Relaxed structures from a DFT study of Se on N's site in Si3N4 (P63/m)

They can include metastable forms and reference structures, such as a clean host or a free molecule. Learned potentials proposed many of the starting structures, and made any amorphous part.

A periodic cell (N95SeSi72, charge -2, net moment 1 μB), relaxed in HSE06:
168
Lattice="0 -13.173 0 11.4082 -6.5865 0 -3.8027 6.5865 11.6245" pbc="T T T"
Si 11.163 -17.072 0.73
N 8.733 -15.52 0.724
Se 4.088 -15.216 0.726
Si 10 -14.337 0.728
Si 6.78 -13.792 0.721
N 5.233 -12.806 0.719
N 1.361 -11.138 0.725
N 8.991 -11.149 0.718
Si 7.38 -10.509 0.713
N -0.014 -8.781 0.731
N 7.605 -8.792 0.721
N 4.811 -8.725 0.727
Si 1.568 -8.107 0.731
Si 9.191 -8.127 0.72
Si 6.242 -7.74 0.728
N 1.32 -6.404 0.723
N 9.028 -6.397 0.724
N 5.193 -4.857 0.685
N 0.896 -2.148 0.726
Si 2.203 -1.033 0.722
Si 3.638 -4.136 0.851
N 10.391 -17.613 2.192
Si 7.879 -15.89 2.21
N 6.479 -14.935 2.196
N 9.978 -13.393 2.187
N 2.24 -13.306 2.203
Si 5.15 -11.937 2.171
Si 9.76 -11.669 2.174
Si 2.175 -11.589 2.192
N 3.764 -10.919 2.19
N 6.565 -10.925 2.195
Si 4.003 -9.214 2.183
N 10.006 -8.561 2.194
N 2.42 -8.519 2.188
N 6.243 -6.814 2.197
Si 1.266 -5.491 2.198
Si 8.976 -5.448 2.183
Si 5.992 -5.077 2.193
N 2.672 -4.552 2.207
N -0.068 -4.405 2.191
N 7.595 -4.413 2.191
Si 0.172 -2.696 2.192
Si 5.438 -14.647 3.532
Si 3.683 -3.895 3.471
Si 10.042 -14.339 3.646
N 5.177 -12.919 3.606
N 8.956 -11.219 3.64
Si -0.232 -10.494 3.65
Si 7.388 -10.487 3.642
N 0.005 -8.791 3.636
N 4.815 -8.737 3.642
Si 9.195 -8.105 3.647
Si 6.239 -7.742 3.648
N 9.022 -6.383 3.647
N 1.018 -2.184 3.621
Si 2.428 -1.148 3.615
N 8.726 -15.447 3.67
N 1.369 -11.143 3.658
N 7.613 -8.782 3.67
Si 1.583 -8.113 3.655
N 1.321 -6.413 3.663
N 5.209 -4.703 3.689
N 3.826 -2.154 3.665
N 2.816 -4.404 5.023
N 6.258 -1.939 5.041
Si 5.171 -12.013 5.071
Si 2.203 -11.638 5.09
N 3.796 -10.965 5.09
N 6.577 -10.991 5.09
Si 4.012 -9.252 5.091
N 2.433 -8.543 5.105
N -1.421 -6.795 5.092
N 6.237 -6.818 5.117
Si 1.415 -5.413 5.074
Si 8.993 -5.433 5.101
Si -1.583 -5.071 5.08
Si 6.034 -5.099 5.123
N 0.006 -4.391 5.084
N 7.616 -4.399 5.117
Si 0.225 -2.679 5.08
Si 7.827 -2.681 5.085
N -1.365 -1.972 5.093
N 2.37 -0.19 5.077
N -1.008 2.162 5.112
N 8.637 -15.357 6.545
N 5.207 -12.969 6.52
N 1.376 -11.191 6.549
N 8.986 -11.205 6.528
Si 7.4 -10.509 6.536
N 0.008 -8.774 6.544
N 4.829 -8.767 6.539
Si 9.207 -8.109 6.545
Si -1.378 -7.739 6.547
N 1.414 -6.369 6.538
Si 3.594 -3.917 6.483
N 1.029 -2.173 6.533
N 3.814 -2.196 6.521
Si 5.407 -1.524 6.493
Si 2.437 -1.153 6.517
Si -0.209 -10.49 6.565
N 7.62 -8.796 6.563
Si 1.602 -8.092 6.568
Si 6.238 -7.76 6.556
N 9.025 -6.385 6.551
N 5.185 -4.622 6.554
Si 5.182 -12.024 7.975
N 3.803 -10.982 7.979
N 6.592 -11.016 7.98
Si 4.022 -9.263 7.995
N 2.45 -8.525 8.022
N -1.42 -6.785 7.997
N 6.2 -6.798 7.998
Si 1.384 -5.424 7.988
Si -1.589 -5.057 7.986
Si 6.016 -5.072 7.999
N 0.001 -4.382 7.979
N 2.788 -4.407 7.959
N 7.608 -4.396 7.997
Si 0.219 -2.671 7.983
Si 7.826 -2.68 7.989
N -1.361 -1.961 7.994
N 6.244 -1.968 7.962
N 2.403 -0.207 7.975
Si -2.413 1.157 8.003
Si 2.213 1.52 7.991
N -1.01 2.178 8.02
Si 7.381 -10.488 9.432
N 4.924 -8.858 9.41
N 0.024 -8.768 9.429
Si 6.242 -7.75 9.446
N -2.428 -4.553 9.412
N 5.173 -4.63 9.444
Si 3.596 -3.91 9.411
N 1.018 -2.162 9.435
N 3.819 -2.205 9.387
Si -2.206 -1.516 9.444
Si 5.398 -1.526 9.41
Si 2.444 -1.176 9.415
N -2.419 0.197 9.439
N 5.225 0.196 9.424
N 1.388 1.963 9.446
N -2.775 4.392 9.448
N 7.621 -8.78 9.452
Si 1.643 -8.067 9.531
Si -1.377 -7.735 9.458
N 1.373 -6.341 9.456
Si -0.202 2.678 9.497
Si 5.195 -12.044 10.888
N 3.811 -11.016 10.872
N 6.599 -11.025 10.887
Si 4.077 -9.313 10.867
N 2.666 -8.372 10.871
N 6.183 -6.804 10.897
N -1.578 -6.719 10.862
Si 1.349 -5.354 10.89
Si 5.997 -5.078 10.904
Si -1.631 -5.001 10.882
N 7.592 -4.404 10.891
N -0.039 -4.338 10.88
N 2.762 -4.339 10.857
Si 7.784 -2.691 10.883
Si 0.206 -2.635 10.896
N 6.207 -1.979 10.87
N -1.375 -1.935 10.904
N 2.46 -0.259 10.862
Si -2.432 1.141 10.903
Si 2.236 1.451 10.868
N -0.999 2.085 10.923

A periodic cell (N95SeSi72, charge -1), relaxed in HSE06:
168
Lattice="0 -13.173 0 11.4082 -6.5865 0 -3.8027 6.5865 11.6245" pbc="T T T"
N 1.077 -6.53 0.629
N 8.623 -15.341 0.714
Si 5.415 -14.676 0.711
Si 10.03 -14.33 0.703
N 5.242 -12.943 0.714
N 1.381 -11.218 0.718
N 8.989 -11.194 0.715
Si -0.221 -10.565 0.727
Si 7.398 -10.492 0.706
N -0.063 -8.862 0.713
N 4.817 -8.753 0.731
N 7.606 -8.777 0.718
Si 1.518 -8.212 0.702
Si 9.207 -8.122 0.722
Si 6.228 -7.724 0.729
N 9.021 -6.4 0.719
N 5.325 -4.442 0.72
N 1.042 -2.185 0.728
N 3.832 -2.137 0.66
Si 2.447 -1.144 0.721
Si 3.653 -3.889 0.931
N 10.422 -17.669 2.184
Si 7.829 -15.832 2.173
N 6.257 -15.105 2.173
N 2.39 -13.369 2.18
N 9.995 -13.383 2.172
Si 5.199 -12.007 2.169
Si 9.818 -11.651 2.169
Si 2.219 -11.645 2.181
N 3.813 -10.976 2.175
N 6.6 -10.985 2.165
Si 3.982 -9.255 2.174
N 2.309 -8.725 2.176
N 10.05 -8.587 2.177
N 6.247 -6.758 2.174
Se 3.386 -6.038 2.154
Si 1.184 -5.731 2.173
Si 8.999 -5.46 2.18
Si 6.08 -5.004 2.175
N 0.049 -4.421 2.174
N 7.677 -4.378 2.176
Si 0.246 -2.692 2.178
Si 3.654 -3.878 3.422
N 8.623 -15.342 3.632
Si 5.418 -14.673 3.635
Si 10.028 -14.331 3.641
N 5.243 -12.942 3.625
N 1.38 -11.217 3.645
N 8.991 -11.194 3.623
Si -0.222 -10.564 3.644
Si 7.399 -10.492 3.622
N -0.064 -8.86 3.64
N 7.606 -8.777 3.626
N 4.814 -8.75 3.616
Si 9.207 -8.121 3.632
Si 6.227 -7.723 3.618
N 9.022 -6.399 3.642
N 5.322 -4.445 3.63
N 1.043 -2.184 3.63
Si 2.447 -1.141 3.639
Si 1.517 -8.213 3.65
N 1.089 -6.528 3.717
N 3.834 -2.13 3.697
Si 1.373 -5.448 5.049
N 2.797 -4.435 4.96
Si 5.19 -12.013 5.079
Si 2.212 -11.649 5.1
N 3.807 -10.974 5.084
N 6.594 -10.989 5.08
Si 4.013 -9.259 5.072
N 2.417 -8.58 5.082
N -1.463 -6.795 5.097
N 6.191 -6.771 5.067
Si 8.995 -5.447 5.099
Si -1.592 -5.068 5.085
Si 6.04 -5.028 5.066
N -0.001 -4.392 5.083
N 7.641 -4.389 5.107
Si 0.226 -2.681 5.083
Si 7.83 -2.671 5.087
N -1.365 -1.976 5.087
N 6.264 -1.939 5.094
N 2.38 -0.195 5.098
N -1.002 2.135 5.115
Si 3.581 -3.92 6.447
N 8.636 -15.363 6.548
N 5.209 -12.966 6.533
N 8.982 -11.191 6.537
Si 7.395 -10.491 6.534
N -0.003 -8.776 6.538
N 4.819 -8.754 6.522
N 7.603 -8.774 6.529
Si 1.589 -8.101 6.534
Si 9.202 -8.11 6.54
Si -1.389 -7.739 6.543
Si 6.221 -7.727 6.518
N 1.421 -6.375 6.525
N 5.18 -4.604 6.512
N 1.024 -2.176 6.54
N 3.802 -2.2 6.53
Si 5.396 -1.523 6.529
Si 2.429 -1.153 6.541
N 1.377 -11.191 6.554
Si -0.212 -10.496 6.57
N 9.018 -6.389 6.554
N 2.79 -4.405 7.942
Si 5.18 -12.019 7.985
N 3.8 -10.977 7.984
N 6.586 -10.996 7.985
Si 4.012 -9.261 7.977
N 2.429 -8.552 7.983
N -1.411 -6.787 7.993
N 6.188 -6.785 7.973
Si 1.391 -5.427 7.972
Si -1.587 -5.061 7.988
Si 6.008 -5.058 7.968
N 0.005 -4.388 7.986
N 7.605 -4.396 7.991
Si 0.215 -2.673 7.992
Si 7.82 -2.682 7.993
N -1.373 -1.973 7.993
N 6.235 -1.973 7.986
N 2.39 -0.2 7.996
Si -2.415 1.157 8.004
Si 2.204 1.528 8.005
N -1.013 2.177 8.033
Si 7.396 -10.497 9.44
N 0 -8.787 9.448
N 4.832 -8.774 9.421
N 7.602 -8.776 9.439
Si 1.593 -8.105 9.441
Si -1.375 -7.743 9.445
Si 6.215 -7.737 9.424
N 1.41 -6.375 9.428
N -2.423 -4.604 9.437
N 5.176 -4.605 9.422
Si 3.59 -3.902 9.405
N 1.018 -2.166 9.448
N 3.8 -2.186 9.439
Si -2.212 -1.515 9.443
Si 5.398 -1.527 9.437
N -2.383 0.209 9.449
N 5.211 0.195 9.432
N -2.778 4.407 9.444
Si 2.421 -1.14 9.452
N 1.377 1.981 9.462
Si -0.223 2.665 9.528
Si 5.191 -12.036 10.887
N 3.839 -10.975 10.867
N 6.603 -11.042 10.884
Si 4.026 -9.256 10.884
N 2.46 -8.525 10.876
N -1.422 -6.784 10.888
N 6.14 -6.795 10.87
Si 1.39 -5.426 10.883
Si -1.588 -5.065 10.889
Si 6.009 -5.068 10.876
N 0.006 -4.388 10.891
N 2.792 -4.4 10.87
N 7.601 -4.392 10.889
Si 0.213 -2.674 10.9
Si 7.83 -2.683 10.898
N -1.384 -1.994 10.894
N 6.24 -1.975 10.892
N 2.388 -0.184 10.905
Si -2.433 1.138 10.924
Si 2.237 1.559 10.908
N -1.009 2.151 11.013

A periodic cell (N95SeSi72, charge -2, net moment 1 μB), relaxed in HSE06:
168
Lattice="0 -13.173 0 11.4082 -6.5865 0 -3.8027 6.5865 11.6245" pbc="T T T"
N 8.62 -15.354 0.711
Si 5.405 -14.682 0.711
Si 10.015 -14.328 0.715
N 5.232 -12.948 0.711
N 1.37 -11.219 0.722
N 8.966 -11.214 0.711
Si -0.219 -10.531 0.731
Si 7.39 -10.504 0.709
N -0.047 -8.823 0.712
N 7.608 -8.791 0.71
N 4.819 -8.747 0.737
Si 1.534 -8.147 0.722
Si 9.203 -8.118 0.726
Si 6.243 -7.73 0.734
N 1.207 -6.453 0.692
N 9.033 -6.393 0.717
N 5.288 -4.486 0.709
N 1.019 -2.167 0.73
N 3.818 -2.137 0.672
Si 2.431 -1.146 0.725
Si 3.622 -3.881 0.948
N 10.41 -17.636 2.186
Si 7.823 -15.844 2.175
N 6.253 -15.108 2.165
N 2.386 -13.375 2.183
N 9.941 -13.394 2.17
Si 5.187 -12.023 2.176
Si 2.211 -11.652 2.183
Si 9.798 -11.667 2.174
N 3.805 -10.983 2.174
N 6.589 -10.998 2.169
Si 3.988 -9.259 2.182
N 2.322 -8.709 2.17
N 10.035 -8.566 2.179
N 6.349 -6.779 2.176
Si 1.375 -5.506 2.194
Si 8.989 -5.45 2.182
Si 6.039 -5.034 2.18
N -0.035 -4.407 2.174
N 7.654 -4.385 2.163
Si 0.218 -2.709 2.179
Se 3.574 -6.205 2.534
Si 3.654 -4.01 3.395
N 8.629 -15.353 3.633
Si 5.385 -14.725 3.626
Si 10.035 -14.323 3.636
N 5.214 -12.975 3.628
N 1.374 -11.223 3.643
N 8.963 -11.213 3.633
Si -0.214 -10.533 3.642
Si 7.386 -10.499 3.629
N -0.038 -8.831 3.641
N 4.861 -8.82 3.625
N 7.612 -8.788 3.642
Si 1.539 -8.126 3.631
Si 9.204 -8.113 3.634
Si 6.236 -7.735 3.621
N 9.035 -6.389 3.648
N 1.011 -2.175 3.63
N 3.799 -2.206 3.641
Si 2.438 -1.176 3.629
N 1.055 -6.459 3.692
N 5.384 -4.389 3.661
Si 1.357 -5.433 5.045
N 2.786 -4.43 4.988
Si 5.179 -12.028 5.077
Si 2.207 -11.664 5.092
N 3.798 -10.984 5.088
N 6.582 -11.003 5.087
Si 4.012 -9.267 5.069
N 2.425 -8.557 5.071
N -1.471 -6.795 5.102
N 6.194 -6.773 5.07
Si 9.013 -5.442 5.105
Si -1.602 -5.069 5.085
Si 6.062 -5.024 5.077
N -0.019 -4.379 5.107
N 7.662 -4.388 5.133
Si 0.213 -2.675 5.085
Si 7.83 -2.67 5.087
N -1.375 -1.968 5.094
N 6.257 -1.941 5.093
N 2.388 -0.212 5.088
N -0.992 2.149 5.113
Si 3.583 -3.924 6.448
N 5.206 -12.969 6.539
N 1.377 -11.201 6.55
N 8.974 -11.194 6.544
Si 7.388 -10.495 6.536
N 0 -8.774 6.542
N 4.818 -8.759 6.524
N 7.598 -8.776 6.536
Si 1.592 -8.091 6.524
Si 9.196 -8.109 6.546
Si -1.387 -7.737 6.544
Si 6.217 -7.729 6.52
N 1.404 -6.37 6.527
N 5.188 -4.605 6.522
N 1.017 -2.168 6.544
N 3.805 -2.202 6.527
Si 5.397 -1.525 6.53
Si 2.429 -1.159 6.537
N 8.633 -15.356 6.553
Si -0.206 -10.493 6.569
N 9.026 -6.386 6.562
N 2.791 -4.407 7.947
Si 5.18 -12.019 7.988
N 3.802 -10.976 7.984
N 6.583 -10.995 7.991
Si 4.011 -9.259 7.978
N 2.429 -8.547 7.979
N -1.411 -6.786 7.998
N 6.188 -6.787 7.978
Si 1.387 -5.424 7.971
Si -1.59 -5.06 7.991
Si 6.009 -5.058 7.977
N 0.001 -4.385 7.996
N 7.606 -4.394 8.001
Si 0.21 -2.67 7.996
Si 7.82 -2.681 7.997
N -1.378 -1.971 8
N 6.234 -1.973 7.989
N 2.396 -0.204 7.993
Si -2.412 1.16 8.014
Si 2.208 1.523 8.001
N -1.009 2.18 8.033
Si 7.395 -10.492 9.443
N 0.001 -8.786 9.448
N 4.828 -8.768 9.425
N 7.603 -8.774 9.439
Si 1.591 -8.102 9.437
Si -1.375 -7.742 9.449
Si 6.218 -7.736 9.431
N 1.405 -6.373 9.429
N -2.427 -4.605 9.44
N 5.175 -4.61 9.431
Si 3.589 -3.907 9.409
N 3.8 -2.191 9.434
Si 5.396 -1.527 9.44
N 5.217 0.198 9.436
N -2.781 4.411 9.448
N 1.013 -2.163 9.452
Si -2.212 -1.506 9.454
Si 2.422 -1.145 9.452
N -2.383 0.216 9.463
N 1.384 1.976 9.454
Si -0.213 2.663 9.526
Si 5.194 -12.029 10.892
N 3.833 -10.978 10.863
N 6.599 -11.02 10.889
Si 4.02 -9.261 10.885
N 2.452 -8.529 10.875
N -1.422 -6.781 10.89
N 6.16 -6.793 10.879
Si 1.38 -5.424 10.885
Si -1.594 -5.061 10.895
Si 6.014 -5.066 10.888
N -0.002 -4.382 10.895
N 2.779 -4.4 10.869
N 7.604 -4.388 10.89
Si 0.206 -2.664 10.908
Si 7.824 -2.679 10.904
N -1.387 -1.98 10.903
N 6.233 -1.977 10.892
N 2.398 -0.194 10.903
Si -2.415 1.155 10.947
Si 2.232 1.548 10.908
N -0.991 2.152 11.002
